Relaxed surfaces of B3N3Te6ScSb2In (P3)

Miller indices refer to the conventional cell with roughly a = 4.3 Å, c = 23.9 Å. A slab's termination, or an adsorbate's site, needn't be the most stable one. Unless it was free, the lattice is the bulk crystal's, which may come from another functional.

A (0001) slab (3 B, 1 In, 3 N, 2 Sb, 1 Sc and 6 Te atoms), relaxed in r2SCAN+rVV10 with the first 6 atoms held:
16
Lattice="4.3023 0 0 -2.1512 3.7259 0 0 0 35.5514" pbc="T T F"
Sc 0 2.484 12.469
Te 2.151 1.242 14.278
Sb 0 0 16.338
Te 0 2.484 17.979
Te 2.151 1.242 21.074
In 0 0 22.551
B 1.434 0 7.461
N 2.868 0 7.459
B -0.717 1.242 7.461
N 0.717 1.242 7.459
N -1.434 2.484 7.459
B 1.434 2.484 7.461
Te 0 0 11.049
Te 0 2.484 24.476
Sb 2.151 1.242 26.442
Te 0 0 28.105

A (0001) slab (3 B, 1 In, 3 N, 2 Sb, 1 Sc and 6 Te atoms), relaxed in r2SCAN+rVV10 with the first 6 atoms held:
16
Lattice="4.3023 0 0 -2.1512 3.7259 0 0 0 35.4634" pbc="T T F"
Sb 0 0 12.751
Te 0 2.484 14.391
Te 2.151 1.242 17.486
In 0 0 18.964
Te 0 2.484 20.876
Sb 2.151 1.242 22.855
Te 0 0 7.466
Sc 0 2.484 8.885
Te 2.151 1.242 10.705
Te 0 0 24.518
B 1.434 0 28.083
N 2.868 0 28.085
B -0.717 1.242 28.083
N 0.717 1.242 28.085
N -1.434 2.484 28.085
B 1.434 2.484 28.083
